Relaxed structures: Rb4CdP2

In Rb4CdP2, one P atom in 8 was replaced by Si, S or Ge. All runs used one cell of 28 atoms, in which the atoms and the lattice relaxed.

Rb4CdP2 (R-3m), relaxed in OFR2 (VASP):
{"group": "R-3m", "cell": {"a": 5.876, "c": 27.492}, "sites": [["Cd", "3a", 0, 0, 0], ["P", "6c", 0, 0, 0.0872], ["Rb", "6c", 0, 0, 0.2084], ["Rb", "6c", 0, 0, 0.3895]]}

Rb4CdP2 (R-3m), relaxed in HSE06 (VASP):
{"group": "R-3m", "cell": {"a": 5.971, "c": 27.792}, "sites": [["Cd", "3a", 0, 0, 0], ["P", "6c", 0, 0, 0.0866], ["Rb", "6c", 0, 0, 0.208], ["Rb", "6c", 0, 0, 0.3912]]}

Si substituting for P in Rb4CdP2 (R-3m), 1 in 8, spin-polarized, relaxed in r2SCAN (VASP):
{"group": "R3m", "cell": {"a": 11.969, "c": 27.986}, "sites": [["Cd", "3a", 0, 0, 0.9968], ["Cd", "9b", 0.0005, 0.5003, 0.0005], ["P", "3a", 0, 0, 0.9105], ["P", "9b", 0.0012, 0.5006, 0.0865], ["P", "9b", 0.167, 0.334, 0.2481], ["Rb", "3a", 0, 0, 0.2123], ["Rb", "3a", 0, 0, 0.3873], ["Rb", "3a", 0, 0, 0.6102], ["Rb", "3a", 0, 0, 0.7905], ["Rb", "9b", 0.002, 0.501, 0.6113], ["Rb", "9b", 0.0057, 0.5028, 0.3877], ["Rb", "9b", 0.1676, 0.3353, 0.5413], ["Rb", "9b", 0.1705, 0.3409, 0.1269], ["Si", "3a", 0, 0, 0.0854]]}

Si substituting for P in Rb4CdP2 (R-3m), 1 in 8, spin-polarized, relaxed in PBEsol (VASP):
{"group": "R3m", "cell": {"a": 11.808, "c": 27.698}, "sites": [["Cd", "3a", 0, 0, 0.9969], ["Cd", "9b", 0.0003, 0.5002, 0.0005], ["P", "3a", 0, 0, 0.91], ["P", "9b", 0.0011, 0.5005, 0.087], ["P", "9b", 0.167, 0.3339, 0.2474], ["Rb", "3a", 0, 0, 0.2121], ["Rb", "3a", 0, 0, 0.3876], ["Rb", "3a", 0, 0, 0.6101], ["Rb", "3a", 0, 0, 0.7904], ["Rb", "9b", 0.002, 0.501, 0.6112], ["Rb", "9b", 0.0048, 0.5024, 0.388], ["Rb", "9b", 0.1676, 0.3353, 0.5414], ["Rb", "9b", 0.1701, 0.3402, 0.1268], ["Si", "3a", 0, 0, 0.0861]]}

Si substituting for P in Rb4CdP2 (R-3m), 1 in 8, spin-polarized, relaxed in HSE06 (VASP):
{"group": "R3m", "cell": {"a": 11.987, "c": 28.025}, "sites": [["Cd", "3a", 0, 0, 0.9965], ["Cd", "9b", 0.0004, 0.5002, 0.0005], ["P", "3a", 0, 0, 0.9104], ["P", "9b", 0.0011, 0.5005, 0.0865], ["P", "9b", 0.1669, 0.3338, 0.248], ["Rb", "3a", 0, 0, 0.212], ["Rb", "3a", 0, 0, 0.3891], ["Rb", "3a", 0, 0, 0.6081], ["Rb", "3a", 0, 0, 0.7911], ["Rb", "9b", 0.0017, 0.5009, 0.6092], ["Rb", "9b", 0.0058, 0.5029, 0.3897], ["Rb", "9b", 0.1678, 0.3356, 0.5411], ["Rb", "9b", 0.1706, 0.3411, 0.1273], ["Si", "3a", 0, 0, 0.0859]]}

S substituting for P in Rb4CdP2 (R-3m), 1 in 8, relaxed in r2SCAN (VASP):
{"group": "R3m", "cell": {"a": 11.937, "c": 27.921}, "sites": [["Cd", "3a", 0, 0, 0.0007], ["Cd", "9b", 0.1667, 0.3333, 0.3328], ["P", "3a", 0, 0, 0.9151], ["P", "9b", 0.1667, 0.3334, 0.2465], ["P", "9b", 0.167, 0.334, 0.4191], ["Rb", "3a", 0, 0, 0.2105], ["Rb", "3a", 0, 0, 0.387], ["Rb", "3a", 0, 0, 0.612], ["Rb", "3a", 0, 0, 0.791], ["Rb", "9b", 0.0024, 0.5012, 0.2081], ["Rb", "9b", 0.1673, 0.3345, 0.9403], ["Rb", "9b", 0.1675, 0.3351, 0.7253], ["Rb", "9b", 0.1685, 0.337, 0.1258], ["S", "3a", 0, 0, 0.0898]]}

S substituting for P in Rb4CdP2 (R-3m), 1 in 8, relaxed in PBEsol (VASP):
{"group": "R3m", "cell": {"a": 11.786, "c": 27.65}, "sites": [["Cd", "3a", 0, 0, 0.0008], ["Cd", "9b", 0, 0.5, 0.9995], ["P", "3a", 0, 0, 0.9147], ["P", "9b", 0.1667, 0.3334, 0.246], ["P", "9b", 0.167, 0.334, 0.4197], ["Rb", "3a", 0, 0, 0.2102], ["Rb", "3a", 0, 0, 0.3872], ["Rb", "3a", 0, 0, 0.6116], ["Rb", "3a", 0, 0, 0.7913], ["Rb", "9b", 0.0021, 0.5011, 0.2081], ["Rb", "9b", 0.1671, 0.3342, 0.725], ["Rb", "9b", 0.1673, 0.3346, 0.9407], ["Rb", "9b", 0.1687, 0.3374, 0.1259], ["S", "3a", 0, 0, 0.0897]]}

S substituting for P in Rb4CdP2 (R-3m), 1 in 8, relaxed in HSE06 (VASP):
{"group": "R3m", "cell": {"a": 11.977, "c": 27.947}, "sites": [["Cd", "3a", 0, 0, 0.0006], ["Cd", "9b", 0.1667, 0.3334, 0.3328], ["P", "3a", 0, 0, 0.9152], ["P", "9b", 0.0002, 0.5001, 0.9131], ["P", "9b", 0.167, 0.334, 0.4193], ["Rb", "3a", 0, 0, 0.21], ["Rb", "3a", 0, 0, 0.3884], ["Rb", "3a", 0, 0, 0.6097], ["Rb", "3a", 0, 0, 0.7916], ["Rb", "9b", 0.0001, 0.5001, 0.3937], ["Rb", "9b", 0.002, 0.501, 0.2081], ["Rb", "9b", 0.1673, 0.3345, 0.9387], ["Rb", "9b", 0.1695, 0.3391, 0.1262], ["S", "3a", 0, 0, 0.0889]]}

Ge substituting for P in Rb4CdP2 (R-3m), 1 in 8, spin-polarized, relaxed in r2SCAN (VASP):
{"group": "R3m", "cell": {"a": 11.972, "c": 28.011}, "sites": [["Cd", "3a", 0, 0, 0.9963], ["Cd", "9b", 0.0006, 0.5003, 0.0005], ["Ge", "3a", 0, 0, 0.0868], ["P", "3a", 0, 0, 0.9101], ["P", "9b", 0.0013, 0.5007, 0.0864], ["P", "9b", 0.167, 0.3341, 0.2481], ["Rb", "3a", 0, 0, 0.2129], ["Rb", "3a", 0, 0, 0.387], ["Rb", "3a", 0, 0, 0.6102], ["Rb", "3a", 0, 0, 0.7903], ["Rb", "9b", 0.0022, 0.5011, 0.6112], ["Rb", "9b", 0.006, 0.503, 0.3876], ["Rb", "9b", 0.1677, 0.3354, 0.5412], ["Rb", "9b", 0.171, 0.342, 0.1271]]}

Ge substituting for P in Rb4CdP2 (R-3m), 1 in 8, spin-polarized, relaxed in PBEsol (VASP):
{"group": "R3m", "cell": {"a": 11.813, "c": 27.73}, "sites": [["Cd", "3a", 0, 0, 0.9964], ["Cd", "9b", 0.0004, 0.5002, 0.0005], ["Ge", "3a", 0, 0, 0.0873], ["P", "3a", 0, 0, 0.9095], ["P", "9b", 0.0012, 0.5006, 0.0869], ["P", "9b", 0.167, 0.334, 0.2475], ["Rb", "3a", 0, 0, 0.2127], ["Rb", "3a", 0, 0, 0.3873], ["Rb", "3a", 0, 0, 0.6101], ["Rb", "3a", 0, 0, 0.7902], ["Rb", "9b", 0.0022, 0.5011, 0.6111], ["Rb", "9b", 0.0053, 0.5026, 0.3878], ["Rb", "9b", 0.1678, 0.3355, 0.5413], ["Rb", "9b", 0.1708, 0.3416, 0.1271]]}

Ge substituting for P in Rb4CdP2 (R-3m), 1 in 8, spin-polarized, relaxed in HSE06 (VASP):
{"group": "R3m", "cell": {"a": 11.996, "c": 28.059}, "sites": [["Cd", "3a", 0, 0, 0.9959], ["Cd", "9b", 0.0005, 0.5003, 0.0005], ["Ge", "3a", 0, 0, 0.0871], ["P", "3a", 0, 0, 0.9098], ["P", "9b", 0.0013, 0.5006, 0.0865], ["P", "9b", 0.167, 0.3339, 0.2481], ["Rb", "3a", 0, 0, 0.2128], ["Rb", "3a", 0, 0, 0.3887], ["Rb", "3a", 0, 0, 0.608], ["Rb", "3a", 0, 0, 0.7909], ["Rb", "9b", 0.002, 0.501, 0.6091], ["Rb", "9b", 0.0066, 0.5033, 0.3896], ["Rb", "9b", 0.1679, 0.3359, 0.541], ["Rb", "9b", 0.1713, 0.3427, 0.1275]]}
